Relaxed structures from a DFT study of N on O's site next to interstitial Li in HfO2 (P21/c)

They can include metastable forms and reference structures, such as a clean host or a free molecule. Learned potentials proposed many of the starting structures, and made any amorphous part.

A periodic cell (Hf48LiNO95, charge +3, net moment 1 μB), relaxed in HSE06:
145
Lattice="-4.2463 10.3485 -5.2284 4.2463 10.3485 5.2284 11.134 -5.1742 -5.2284" pbc="T T T"
Hf 7.659 7.54 -8.961
O 6.2 6.429 -7.963
O 6.691 3.93 -7.741
O 6.63 9.091 -7.729
O 8.572 6.963 -7.142
O 8.549 1.725 -7.044
O 3.377 6.884 -7.045
Hf 5.117 2.811 -6.761
Hf 5.073 7.97 -6.753
Hf -0.005 7.981 -6.735
Hf 7.35 0.225 -6.324
Hf 2.207 5.383 -6.308
Hf 7.354 5.404 -6.337
Hf 2.214 10.547 -6.316
Hf 7.243 10.543 -6.279
O 9.067 9.469 -6.092
O 9.07 -0.846 -6.043
O 3.935 4.306 -6.037
O 9.075 4.327 -6.042
O -1.214 9.475 -6.003
O 3.927 9.468 -6.011
O 5.783 1.344 -5.352
O 5.782 6.516 -5.36
O 10.859 11.654 -5.43
O 10.874 -3.863 -5.338
O 11.08 1.336 -5.282
O 0.63 6.499 -5.325
O 10.913 6.502 -5.307
O 0.649 11.665 -5.34
O 5.736 11.676 -5.316
O 6.274 3.867 -5.141
O 1.108 9.005 -5.095
O 6.242 9.027 -5.115
O 8.111 6.096 -4.485
O -2.126 11.364 -4.458
O 8.115 0.907 -4.443
O 2.946 6.044 -4.408
O 2.953 11.184 -4.409
O 8.07 11.207 -4.444
Hf 4.681 4.969 -4.159
Hf 9.778 -0.219 -4.145
Hf 9.771 4.966 -4.137
Hf -0.46 10.147 -4.143
Hf 4.668 10.116 -4.115
Hf 9.801 10.146 -4.13
Hf 9.778 15.298 -4.14
Hf 6.904 2.386 -3.721
Hf 1.762 7.537 -3.681
Hf 12.039 7.541 -3.67
Hf 6.906 7.562 -3.717
Hf 1.818 12.661 -3.691
Hf 6.899 12.718 -3.691
Hf 12.043 12.741 -3.693
Hf 11.944 2.455 -3.611
O 8.602 -1.713 -3.427
O 3.504 3.46 -3.429
O 8.623 3.473 -3.403
O 3.479 8.61 -3.394
O 8.634 8.645 -3.436
O -1.637 8.663 -3.393
O 3.485 13.802 -3.405
O 8.622 13.795 -3.428
O 10.478 11.611 -2.753
O 5.342 1.256 -2.745
O 10.435 1.255 -2.689
O 0.2 6.408 -2.706
O 5.348 6.439 -2.748
O 10.456 6.405 -2.712
O 0.176 11.617 -2.708
O 5.322 11.598 -2.714
O 5.306 16.777 -2.713
O 5.801 -1.257 -2.492
O 0.693 3.913 -2.519
O 5.825 3.927 -2.535
O 10.954 3.881 -2.495
O 0.685 9.088 -2.482
O 5.81 9.088 -2.509
O 10.941 9.096 -2.504
O 0.58 14.222 -2.54
O 5.804 14.262 -2.498
O 7.677 6.889 -1.851
Li -1.332 15.892 -1.928
O 2.54 1.707 -1.847
O 7.627 1.716 -1.806
O 12.798 1.673 -1.812
O 12.748 6.899 -1.789
O 2.504 12.056 -1.794
O 7.653 12.054 -1.822
O 2.505 17.253 -1.811
O 2.505 6.854 -1.705
Hf 4.271 2.766 -1.581
Hf -0.916 2.786 -1.542
Hf 9.327 2.787 -1.503
Hf -0.874 7.979 -1.514
Hf 4.24 7.972 -1.539
Hf 9.379 7.99 -1.532
Hf 4.252 13.131 -1.523
Hf -0.825 13.05 -1.423
Hf 6.531 5.399 -1.157
Hf 1.352 0.251 -1.086
Hf 1.325 5.293 -1.14
Hf 11.556 5.4 -1.059
Hf 1.362 10.529 -1.065
Hf 6.474 10.556 -1.093
Hf 1.392 15.738 -1.073
O 3.119 4.286 -0.786
O 8.211 4.326 -0.81
O 13.295 4.314 -0.825
O 3.07 9.48 -0.806
O 8.182 9.461 -0.803
O 3.051 14.634 -0.801
O 4.917 6.5 -0.153
O 9.998 6.519 -0.097
O 4.887 11.659 -0.106
O 0.193 3.808 0.06
O 5.495 3.78 0.061
O 10.488 3.841 0.118
O 0.219 9.032 0.141
O 5.372 9.002 0.107
O 10.506 9.031 0.111
O 0.237 14.182 0.116
O 5.358 14.18 0.108
O 0.241 19.371 0.112
O 7.17 6.028 0.8
O 12.315 6.042 0.805
O 2.069 11.183 0.835
O 7.215 11.219 0.782
O 2.065 16.4 0.786
Hf 4.119 4.948 0.959
Hf 8.917 4.961 1.105
Hf 3.809 10.134 1.077
Hf 8.934 10.138 1.073
Hf 3.8 15.304 1.081
O 1.978 5.396 1.161
Hf 11.126 7.548 1.53
Hf 6.062 7.58 1.528
Hf 6.038 12.707 1.506
N 2.249 4.14 1.642
O 2.634 8.521 1.75
O 7.745 8.646 1.825
O 2.616 13.803 1.81
O 4.44 6.39 2.474
O 4.454 11.609 2.505
O 4.918 9.108 2.723
Hf 3.377 8.065 3.712

A periodic cell (Hf48LiNO95, charge +2), relaxed in HSE06:
145
Lattice="-4.2463 10.3485 -5.2284 4.2463 10.3485 5.2284 11.134 -5.1742 -5.2284" pbc="T T T"
Hf 7.792 7.55 -8.937
O 6.226 6.444 -7.979
O 6.681 3.923 -7.731
O 6.697 9.096 -7.731
O 8.52 1.676 -7.067
O 3.413 6.878 -7.055
O 8.565 6.858 -7.074
Hf 5.123 2.804 -6.756
Hf 0.001 7.959 -6.76
Hf 5.116 7.994 -6.753
Hf 7.321 0.21 -6.309
Hf 2.237 5.401 -6.314
Hf 7.348 5.391 -6.325
Hf 2.204 10.552 -6.303
Hf 7.341 10.564 -6.314
O 9.022 -0.909 -5.979
O 3.93 4.287 -6.028
O 9.054 4.277 -6.003
O -1.181 9.451 -6.009
O 3.923 9.487 -6.009
O 9.057 9.462 -6.026
O 10.867 -3.875 -5.422
O 5.778 6.506 -5.362
O 0.62 11.691 -5.36
O 5.77 1.324 -5.343
O 10.899 1.343 -5.328
O 0.66 6.511 -5.338
O 10.868 6.49 -5.33
O 5.766 11.68 -5.331
O 10.9 11.673 -5.347
O 6.252 3.839 -5.12
O 1.119 9.024 -5.106
O 6.248 9.028 -5.127
O 8.095 0.901 -4.435
O 2.971 6.047 -4.444
O 8.083 6.063 -4.443
O -2.154 11.236 -4.446
O 8.091 11.241 -4.445
O 2.914 11.23 -4.342
Hf 4.685 4.957 -4.157
Hf 9.794 -0.206 -4.123
Hf 9.762 4.968 -4.119
Hf -0.447 10.112 -4.14
Hf 4.664 10.146 -4.133
Hf 9.793 10.139 -4.138
Hf 4.634 15.271 -4.091
Hf 9.79 15.311 -4.122
Hf 1.702 12.791 -3.814
Hf 6.892 2.369 -3.697
Hf 12.028 2.399 -3.672
Hf 1.783 7.533 -3.711
Hf 6.901 7.56 -3.72
Hf 12.023 7.584 -3.738
Hf 6.898 12.717 -3.696
Hf 12.013 12.721 -3.711
O 8.604 -1.684 -3.384
O 3.485 3.463 -3.423
O 8.585 3.484 -3.373
O 3.497 8.622 -3.436
O 8.616 8.644 -3.411
O -1.67 8.659 -3.402
O -1.623 13.817 -3.407
O 8.597 13.837 -3.405
O 3.428 13.717 -3.281
O 5.343 6.433 -2.75
O 5.328 1.254 -2.726
O 10.466 1.27 -2.716
O 0.198 6.422 -2.718
O 10.469 6.442 -2.716
O 0.366 11.598 -2.71
O 5.307 11.617 -2.709
O 10.446 11.61 -2.734
O 5.33 16.77 -2.723
O 5.808 -1.258 -2.487
O 0.685 3.91 -2.495
O 5.797 3.925 -2.504
O 10.899 3.92 -2.475
O 0.637 9.036 -2.515
O 5.816 9.098 -2.528
O 10.932 9.094 -2.5
O 0.701 14.256 -2.516
O 5.793 14.266 -2.481
O 12.847 6.754 -1.95
O 2.537 6.853 -1.85
O 2.515 1.699 -1.834
O 7.632 1.698 -1.798
O 12.8 1.708 -1.841
O 7.654 6.869 -1.823
O 7.66 12.054 -1.836
O 2.52 17.236 -1.828
Hf 4.22 2.811 -1.559
Hf 4.255 7.94 -1.577
Hf 9.336 2.785 -1.511
Hf -0.88 2.894 -1.534
Hf -0.937 7.94 -1.53
Hf 9.361 7.973 -1.53
Hf -0.887 13.16 -1.52
Hf 4.303 13.174 -1.43
Hf 1.387 0.197 -1.088
Hf 1.337 5.409 -1.086
Hf 6.472 5.394 -1.102
Hf 11.495 5.379 -1.057
Hf 1.227 10.44 -1.078
Hf 6.515 10.552 -1.117
Hf 1.357 15.739 -1.09
O 2.484 12.076 -0.962
O 3.029 9.408 -0.852
O 3.03 4.291 -0.787
O 13.278 4.286 -0.784
O 8.202 9.465 -0.8
O 3.089 14.695 -0.793
O 8.136 4.242 -0.724
O 4.899 6.49 -0.129
O 9.972 6.485 -0.095
O 4.997 11.666 -0.126
O 0.235 3.849 0.115
O 5.344 3.847 0.081
O 10.471 3.851 0.138
O 0.237 9.039 0.143
O 5.398 8.991 0.062
O 10.503 9.002 0.116
O 0.239 14.205 0.101
O 5.369 14.183 0.131
O 0.217 19.367 0.105
N 2.339 11.549 0.431
O 7.183 6.007 0.824
O 2.104 6.121 0.784
O 12.342 6.095 0.753
O 7.233 11.21 0.8
O 2.089 16.439 0.771
Hf 3.873 10.106 0.93
Hf 3.774 4.984 1.075
Hf 8.934 10.128 1.094
Hf 3.787 15.337 1.093
Hf 6.038 7.539 1.527
Hf 11.148 7.549 1.535
Hf 6.038 12.696 1.528
O 7.745 8.626 1.813
O 2.544 8.851 1.876
O 2.554 13.93 1.885
O 4.437 6.44 2.494
O 4.415 11.558 2.48
O 4.928 9.076 2.722
Li 2.949 10.66 3.366
Hf 3.38 7.939 3.706

A periodic cell (Hf48LiNO95), relaxed in HSE06:
145
Lattice="-4.2463 10.3485 -5.2284 4.2463 10.3485 5.2284 11.134 -5.1742 -5.2284" pbc="T T T"
Hf 7.751 7.564 -8.927
Li 8.584 4.904 -8.123
O 6.156 6.509 -7.933
N 6.753 3.975 -7.747
O 6.693 9.104 -7.733
O 8.551 1.687 -7.06
O 8.52 6.782 -7.09
O 3.378 6.909 -7.025
Hf 5.162 2.845 -6.786
Hf -0.002 7.96 -6.78
Hf 5.098 7.997 -6.753
Hf 7.341 0.217 -6.318
Hf 2.219 5.383 -6.314
Hf 2.235 10.572 -6.342
Hf 7.336 10.569 -6.313
Hf 7.192 5.404 -6.219
O 9.045 4.335 -6.078
O -1.156 9.483 -6.05
O 9.052 -0.887 -6.018
O 3.938 4.311 -6.013
O 9.031 9.431 -6.025
O 3.938 9.506 -6.03
O 10.891 6.502 -5.352
O 0.652 11.673 -5.354
O 10.928 -3.841 -5.327
O 10.896 1.336 -5.343
O 5.787 1.352 -5.346
O 0.639 6.502 -5.346
O 5.699 6.542 -5.287
O 5.766 11.686 -5.343
O 10.878 11.671 -5.339
O 6.22 3.868 -5.057
O 1.169 8.998 -5.143
O 6.243 9.028 -5.109
O 8.09 0.89 -4.437
O 2.934 6.03 -4.411
O 8.067 6.07 -4.396
O -2.168 11.153 -4.376
O 2.945 11.225 -4.429
O 8.089 11.226 -4.441
Hf 9.788 4.973 -4.16
Hf -0.329 10.127 -4.209
Hf 9.795 -0.205 -4.143
Hf 4.639 4.957 -4.1
Hf 4.67 10.145 -4.137
Hf 9.795 10.118 -4.143
Hf 9.832 15.296 -4.108
Hf 6.899 2.376 -3.7
Hf 12.023 2.378 -3.7
Hf 1.783 7.535 -3.695
Hf 12.027 7.544 -3.7
Hf 6.883 7.568 -3.668
Hf 1.784 12.733 -3.69
Hf 6.908 12.719 -3.695
Hf 11.976 12.717 -3.692
O 8.601 -1.68 -3.4
O 3.471 3.459 -3.391
O 8.617 3.474 -3.426
O -1.608 8.65 -3.439
O 3.5 8.631 -3.415
O 8.606 8.644 -3.397
O -1.652 13.794 -3.415
O 3.491 13.815 -3.408
O 8.59 13.829 -3.416
O 5.33 1.265 -2.732
O 10.451 1.265 -2.729
O 0.204 6.433 -2.726
O 5.319 6.43 -2.698
O 10.454 6.429 -2.735
O 0.208 11.589 -2.743
O 5.322 11.609 -2.725
O 10.449 11.577 -2.729
O 5.331 16.779 -2.736
O 5.806 -1.244 -2.514
O 0.675 3.917 -2.493
O 5.792 3.919 -2.477
O 10.936 3.923 -2.506
O 0.696 9.089 -2.523
O 5.804 9.103 -2.491
O 10.936 9.082 -2.501
O 0.657 14.254 -2.49
O 5.802 14.27 -2.497
O 2.509 1.712 -1.79
O 7.652 1.722 -1.824
O 12.773 1.702 -1.822
O 2.519 6.884 -1.809
O 7.632 6.899 -1.79
O 12.778 6.876 -1.817
O 2.517 12.062 -1.812
O 7.654 12.06 -1.828
O 2.518 17.234 -1.817
Hf -0.894 2.8 -1.524
Hf 4.226 2.805 -1.519
Hf 9.371 2.814 -1.532
Hf -0.895 7.972 -1.528
Hf 4.236 7.978 -1.517
Hf 9.365 7.975 -1.522
Hf -0.916 13.128 -1.536
Hf 4.238 13.152 -1.521
Hf 1.342 0.192 -1.088
Hf 1.331 5.39 -1.084
Hf 6.457 5.39 -1.073
Hf 11.604 5.384 -1.074
Hf 1.335 10.563 -1.09
Hf 6.477 10.581 -1.086
Hf 1.331 15.737 -1.077
O 3.047 4.3 -0.79
O 8.173 4.297 -0.799
O 13.307 4.285 -0.785
O 3.045 9.471 -0.799
O 8.184 9.481 -0.798
O 3.046 14.641 -0.799
O 4.881 6.503 -0.098
O 10.017 6.504 -0.116
O 4.888 11.679 -0.109
O 5.356 3.839 0.129
O 10.49 3.845 0.111
O 0.232 3.851 0.114
O 0.226 9.017 0.1
O 5.362 9.015 0.112
O 10.495 9.02 0.109
O 0.227 14.183 0.112
O 5.362 14.186 0.118
O 0.261 19.352 0.068
O 2.071 6.048 0.804
O 7.201 6.041 0.807
O 12.334 6.059 0.809
O 2.074 11.223 0.793
O 7.203 11.229 0.808
O 2.075 16.39 0.792
Hf 3.786 4.958 1.098
Hf 8.926 4.96 1.084
Hf 3.795 10.133 1.083
Hf 8.924 10.139 1.08
Hf 3.784 15.313 1.085
Hf 6.02 7.545 1.527
Hf 11.154 7.546 1.523
Hf 6.007 12.717 1.537
O 2.608 8.64 1.815
O 7.744 8.63 1.799
O 2.611 13.807 1.82
O 4.449 6.424 2.506
O 4.446 11.597 2.507
O 4.932 9.092 2.715
Hf 3.353 7.976 3.698

A periodic cell (Hf48LiNO95, charge +3, net moment 1 μB), relaxed in DD-r2SCAN (22% exact exchange):
145
Lattice="-4.2408 10.328 -5.2028 4.2408 10.328 5.2028 11.0645 -5.164 -5.2028" pbc="T T T"
Hf 7.586 7.524 -8.915
O 6.135 6.412 -7.918
O 6.639 3.923 -7.709
O 6.577 9.074 -7.694
O 8.495 6.96 -7.093
O 8.469 1.741 -6.992
O 3.321 6.892 -6.992
Hf 5.071 2.801 -6.728
Hf -0.026 7.961 -6.704
Hf 5.026 7.95 -6.718
Hf 7.292 0.22 -6.295
Hf 2.174 5.368 -6.279
Hf 7.297 5.387 -6.306
Hf 2.18 10.523 -6.287
Hf 7.182 10.519 -6.247
O 9.008 9.463 -6.074
O 9.023 -0.822 -6.035
O 3.91 4.318 -6.027
O 9.026 4.336 -6.03
O -1.214 9.475 -5.992
O 3.902 9.472 -6.002
O 10.784 11.637 -5.394
O 10.795 -3.854 -5.309
O 5.73 1.342 -5.322
O 10.998 1.328 -5.252
O 0.603 6.489 -5.295
O 5.731 6.504 -5.33
O 10.835 6.491 -5.278
O 0.621 11.646 -5.311
O 5.684 11.655 -5.286
O 6.231 3.855 -5.121
O 1.092 8.986 -5.077
O 6.196 9.005 -5.093
O 8.044 0.882 -4.403
O 2.902 6.012 -4.37
O 8.041 6.059 -4.442
O 2.905 11.138 -4.368
O 8.001 11.165 -4.404
O -2.141 11.329 -4.424
Hf 9.719 -0.216 -4.125
Hf 4.645 4.962 -4.14
Hf 9.714 4.955 -4.116
Hf -0.471 10.129 -4.124
Hf 4.63 10.099 -4.094
Hf 9.739 10.129 -4.111
Hf 9.715 15.269 -4.12
Hf 6.856 2.383 -3.704
Hf 1.739 7.525 -3.665
Hf 6.858 7.55 -3.7
Hf 11.965 7.529 -3.655
Hf 1.793 12.64 -3.675
Hf 6.849 12.696 -3.673
Hf 11.968 12.718 -3.678
Hf 11.88 2.444 -3.599
O 8.564 -1.733 -3.431
O 3.488 3.435 -3.431
O 8.584 3.442 -3.405
O -1.628 8.627 -3.394
O 3.463 8.572 -3.396
O 8.595 8.605 -3.438
O 8.582 13.745 -3.43
O 3.472 13.75 -3.41
O 5.3 1.251 -2.728
O 10.37 1.25 -2.674
O 0.183 6.394 -2.688
O 5.305 6.423 -2.731
O 10.388 6.39 -2.695
O 0.156 11.593 -2.693
O 5.279 11.572 -2.697
O 10.409 11.585 -2.734
O 5.263 16.741 -2.696
O 5.769 -1.253 -2.486
O 0.686 3.906 -2.512
O 5.793 3.921 -2.528
O 10.899 3.874 -2.49
O 0.678 9.072 -2.476
O 5.777 9.072 -2.501
O 10.884 9.08 -2.499
O 0.575 14.196 -2.535
O 5.771 14.235 -2.491
Li -1.351 15.871 -1.944
O 2.506 1.724 -1.824
O 7.566 1.735 -1.778
O 12.719 1.684 -1.788
O 7.615 6.899 -1.821
O 12.662 6.907 -1.763
O 2.466 12.056 -1.767
O 7.591 12.052 -1.794
O 2.469 17.24 -1.785
O 2.474 6.857 -1.68
Hf 4.244 2.757 -1.574
Hf -0.918 2.778 -1.535
Hf 9.277 2.779 -1.496
Hf -0.875 7.958 -1.507
Hf 4.213 7.954 -1.532
Hf 9.329 7.971 -1.524
Hf 4.224 13.102 -1.516
Hf -0.829 13.025 -1.418
Hf 6.494 5.386 -1.155
Hf 1.337 0.248 -1.083
Hf 1.313 5.28 -1.133
Hf 11.492 5.384 -1.057
Hf 1.346 10.506 -1.062
Hf 6.434 10.532 -1.088
Hf 1.376 15.704 -1.069
O 3.107 4.292 -0.792
O 8.184 4.341 -0.829
O 13.239 4.324 -0.84
O 3.064 9.483 -0.823
O 8.153 9.465 -0.82
O 3.047 14.628 -0.819
O 4.889 6.493 -0.151
O 9.94 6.507 -0.093
O 4.853 11.639 -0.101
O 0.197 3.797 0.057
O 5.47 3.772 0.053
O 10.441 3.829 0.112
O 0.224 9.007 0.133
O 5.349 8.984 0.102
O 10.459 9.01 0.103
O 0.24 14.153 0.108
O 5.335 14.151 0.102
O 0.245 19.334 0.106
O 7.116 5.989 0.816
O 12.239 6.007 0.818
O 2.043 11.138 0.849
O 7.165 11.175 0.797
O 2.041 16.347 0.799
Hf 4.105 4.944 0.951
Hf 8.875 4.954 1.099
Hf 3.79 10.117 1.071
Hf 8.893 10.121 1.066
Hf 3.783 15.276 1.075
O 1.968 5.388 1.168
Hf 11.073 7.536 1.52
Hf 6.033 7.568 1.518
Hf 6.008 12.685 1.497
N 2.244 4.118 1.631
O 2.64 8.482 1.722
O 7.726 8.605 1.794
O 2.62 13.753 1.78
O 4.417 6.377 2.467
O 4.43 11.584 2.496
O 4.907 9.091 2.703
Hf 3.373 8.045 3.693

A periodic cell (Hf48LiNO95, charge +2), relaxed in DD-r2SCAN (22% exact exchange):
145
Lattice="-4.2408 10.328 -5.2028 4.2408 10.328 5.2028 11.0645 -5.164 -5.2028" pbc="T T T"
Hf 7.726 7.538 -8.895
O 6.166 6.431 -7.934
O 6.633 3.918 -7.698
O 6.649 9.081 -7.698
O 8.446 1.691 -7.016
O 3.36 6.885 -6.999
O 8.488 6.865 -7.022
Hf 5.081 2.796 -6.721
Hf -0.018 7.94 -6.725
Hf 5.072 7.975 -6.719
Hf 7.265 0.208 -6.277
Hf 2.204 5.386 -6.282
Hf 7.292 5.378 -6.294
Hf 2.173 10.528 -6.272
Hf 7.286 10.54 -6.283
O 8.971 -0.892 -5.963
O 3.909 4.3 -6.015
O 9.006 4.288 -5.992
O -1.177 9.455 -5.999
O 3.9 9.49 -5.997
O 9.008 9.462 -6.013
O 10.791 -3.865 -5.391
O 5.72 1.324 -5.31
O 10.823 1.343 -5.297
O 0.634 6.501 -5.307
O 5.728 6.495 -5.33
O 10.793 6.479 -5.3
O 0.595 11.67 -5.328
O 5.716 11.659 -5.3
O 10.824 11.654 -5.316
O 6.213 3.83 -5.099
O 1.105 9.004 -5.085
O 6.209 9.008 -5.106
O 8.028 0.88 -4.395
O 2.927 6.011 -4.402
O 8.016 6.031 -4.402
O -2.17 11.196 -4.408
O 8.025 11.2 -4.405
O 2.873 11.189 -4.301
Hf 9.735 -0.203 -4.101
Hf 4.652 4.952 -4.136
Hf 9.705 4.961 -4.099
Hf -0.455 10.097 -4.119
Hf 4.631 10.13 -4.112
Hf 9.735 10.123 -4.117
Hf 4.6 15.245 -4.07
Hf 9.732 15.283 -4.1
Hf 1.683 12.767 -3.793
Hf 6.846 2.369 -3.678
Hf 11.955 2.398 -3.655
Hf 1.762 7.522 -3.693
Hf 6.856 7.549 -3.703
Hf 11.949 7.573 -3.719
Hf 6.853 12.696 -3.677
Hf 11.942 12.7 -3.693
O 8.565 -1.7 -3.382
O 3.475 3.435 -3.424
O 8.549 3.456 -3.375
O -1.657 8.624 -3.403
O 3.488 8.582 -3.441
O 8.579 8.607 -3.411
O -1.61 13.77 -3.409
O 8.558 13.792 -3.402
O 3.411 13.678 -3.278
O 5.287 1.249 -2.707
O 10.4 1.266 -2.698
O 0.183 6.409 -2.7
O 5.304 6.417 -2.732
O 10.404 6.428 -2.697
O 0.345 11.577 -2.691
O 5.268 11.593 -2.692
O 10.381 11.586 -2.715
O 5.29 16.734 -2.704
O 5.778 -1.253 -2.479
O 0.682 3.906 -2.488
O 5.769 3.919 -2.496
O 10.844 3.915 -2.467
O 0.635 9.021 -2.508
O 5.787 9.084 -2.521
O 10.878 9.079 -2.489
O 0.698 14.229 -2.506
O 5.763 14.238 -2.473
O 12.772 6.75 -1.928
O 2.483 1.718 -1.806
O 7.573 1.717 -1.769
O 12.719 1.722 -1.817
O 2.505 6.864 -1.823
O 7.596 6.878 -1.794
O 7.603 12.052 -1.806
O 2.487 17.224 -1.801
Hf 4.233 7.922 -1.57
Hf 4.197 2.803 -1.549
Hf 9.288 2.777 -1.503
Hf -0.877 2.887 -1.527
Hf -0.934 7.923 -1.522
Hf 9.312 7.954 -1.52
Hf -0.885 13.131 -1.512
Hf 4.276 13.144 -1.425
Hf 1.376 0.195 -1.084
Hf 1.327 5.397 -1.081
Hf 6.434 5.38 -1.097
Hf 1.223 10.42 -1.078
Hf 6.48 10.529 -1.113
Hf 1.345 15.706 -1.085
Hf 11.433 5.366 -1.049
O 3.031 9.414 -0.871
O 2.455 12.071 -0.949
O 3.027 4.303 -0.801
O 13.215 4.287 -0.786
O 8.178 9.471 -0.815
O 3.083 14.683 -0.806
O 8.108 4.255 -0.738
O 4.868 6.481 -0.124
O 9.916 6.473 -0.089
O 4.969 11.646 -0.124
O 0.242 3.842 0.11
O 5.325 3.838 0.076
O 10.424 3.84 0.135
O 0.243 9.019 0.136
O 5.38 8.971 0.056
O 10.458 8.982 0.113
O 0.243 14.178 0.097
O 5.348 14.154 0.125
O 0.224 19.329 0.098
N 2.32 11.515 0.441
O 7.133 5.974 0.839
O 2.085 6.094 0.796
O 12.272 6.067 0.767
O 7.184 11.164 0.817
O 2.068 16.39 0.782
Hf 3.865 10.09 0.925
Hf 3.762 4.978 1.07
Hf 8.896 10.111 1.09
Hf 3.774 15.311 1.087
Hf 6.013 7.527 1.518
Hf 11.095 7.538 1.529
Hf 6.013 12.676 1.52
O 7.729 8.587 1.784
O 2.542 8.826 1.853
O 2.557 13.89 1.864
O 4.416 6.426 2.485
O 4.397 11.536 2.469
O 4.917 9.063 2.701
Li 2.942 10.649 3.347
Hf 3.374 7.924 3.689

A periodic cell (Hf48LiNO95), relaxed in DD-r2SCAN (22% exact exchange):
145
Lattice="-4.2408 10.328 -5.2028 4.2408 10.328 5.2028 11.0645 -5.164 -5.2028" pbc="T T T"
Hf 7.69 7.548 -8.887
Li 8.544 4.886 -8.056
O 6.099 6.492 -7.892
N 6.702 3.968 -7.712
O 6.645 9.086 -7.702
O 8.479 1.699 -7.011
O 8.45 6.784 -7.043
O 3.327 6.914 -6.974
Hf 5.117 2.835 -6.753
Hf -0.019 7.939 -6.749
Hf 5.055 7.978 -6.721
Hf 7.287 0.212 -6.29
Hf 2.189 5.368 -6.286
Hf 2.206 10.547 -6.315
Hf 7.281 10.544 -6.284
Hf 7.135 5.391 -6.191
O 8.994 4.343 -6.067
O 9.006 -0.868 -6.008
O 3.914 4.32 -6.002
O 8.984 9.43 -6.014
O -1.153 9.482 -6.041
O 3.918 9.508 -6.022
O 10.855 -3.835 -5.298
O 5.738 1.349 -5.318
O 10.822 1.333 -5.314
O 0.615 6.491 -5.317
O 5.649 6.53 -5.257
O 10.818 6.49 -5.324
O 10.804 11.649 -5.311
O 0.631 11.653 -5.327
O 5.717 11.664 -5.314
O 1.155 8.977 -5.126
O 6.205 9.006 -5.091
O 6.178 3.856 -5.037
O 8.024 0.867 -4.399
O 2.891 5.994 -4.372
O 8 6.037 -4.358
O 2.903 11.178 -4.39
O 8.023 11.182 -4.403
O -2.176 11.116 -4.345
Hf -0.336 10.109 -4.193
Hf 9.738 -0.204 -4.124
Hf 4.606 4.948 -4.079
Hf 9.73 4.965 -4.142
Hf 4.637 10.127 -4.118
Hf 9.738 10.1 -4.124
Hf 9.774 15.268 -4.09
Hf 6.854 2.373 -3.684
Hf 11.953 2.374 -3.685
Hf 1.763 7.523 -3.68
Hf 11.957 7.531 -3.685
Hf 6.837 7.556 -3.651
Hf 1.764 12.71 -3.675
Hf 6.862 12.695 -3.679
Hf 11.908 12.695 -3.677
O 8.563 -1.698 -3.402
O 3.459 3.43 -3.394
O 8.58 3.446 -3.429
O -1.601 8.62 -3.436
O 3.489 8.59 -3.42
O 8.569 8.605 -3.4
O -1.638 13.747 -3.419
O 3.48 13.764 -3.413
O 8.553 13.779 -3.42
O 5.29 1.259 -2.717
O 10.387 1.259 -2.713
O 0.189 6.417 -2.71
O 5.28 6.413 -2.682
O 10.389 6.413 -2.719
O 0.193 11.562 -2.728
O 5.282 11.583 -2.709
O 10.385 11.552 -2.713
O 5.292 16.742 -2.72
O 5.778 -1.241 -2.51
O 0.672 3.91 -2.489
O 5.763 3.911 -2.471
O 10.882 3.916 -2.502
O 0.693 9.072 -2.519
O 5.774 9.086 -2.486
O 10.882 9.065 -2.496
O 0.655 14.227 -2.485
O 5.773 14.243 -2.492
O 2.479 1.728 -1.766
O 7.595 1.739 -1.798
O 12.692 1.718 -1.798
O 2.487 6.891 -1.784
O 7.576 6.905 -1.765
O 12.697 6.881 -1.793
O 2.485 12.058 -1.787
O 7.597 12.055 -1.803
O 2.487 17.22 -1.793
Hf -0.891 2.789 -1.518
Hf 4.204 2.795 -1.514
Hf 9.323 2.804 -1.526
Hf -0.891 7.951 -1.522
Hf 4.213 7.958 -1.511
Hf 9.317 7.954 -1.516
Hf -0.912 13.099 -1.53
Hf 4.215 13.121 -1.516
Hf 1.333 0.188 -1.086
Hf 1.321 5.375 -1.081
Hf 6.422 5.375 -1.07
Hf 11.543 5.369 -1.072
Hf 1.325 10.538 -1.088
Hf 6.44 10.555 -1.083
Hf 1.321 15.701 -1.075
O 3.046 4.312 -0.808
O 8.147 4.309 -0.816
O 13.255 4.296 -0.803
O 3.043 9.473 -0.817
O 8.157 9.482 -0.814
O 3.044 14.632 -0.816
O 4.852 6.492 -0.095
O 9.963 6.492 -0.113
O 4.858 11.657 -0.106
O 0.24 3.839 0.107
O 5.337 3.829 0.121
O 10.446 3.834 0.103
O 0.232 8.996 0.092
O 5.344 8.995 0.104
O 10.452 8.998 0.101
O 0.234 14.152 0.104
O 5.343 14.155 0.11
O 0.267 19.309 0.06
O 2.05 6.014 0.816
O 7.155 6.007 0.82
O 12.263 6.025 0.821
O 2.053 11.179 0.805
O 7.157 11.185 0.819
O 2.055 16.338 0.803
Hf 3.773 4.951 1.09
Hf 8.888 4.952 1.077
Hf 3.782 10.115 1.076
Hf 8.887 10.121 1.072
Hf 3.771 15.285 1.078
Hf 5.995 7.532 1.516
Hf 11.104 7.533 1.513
Hf 5.981 12.694 1.527
O 2.616 8.6 1.784
O 7.727 8.591 1.769
O 2.619 13.759 1.791
O 4.43 6.408 2.496
O 4.427 11.57 2.498
O 4.923 9.075 2.694
Hf 3.35 7.956 3.677
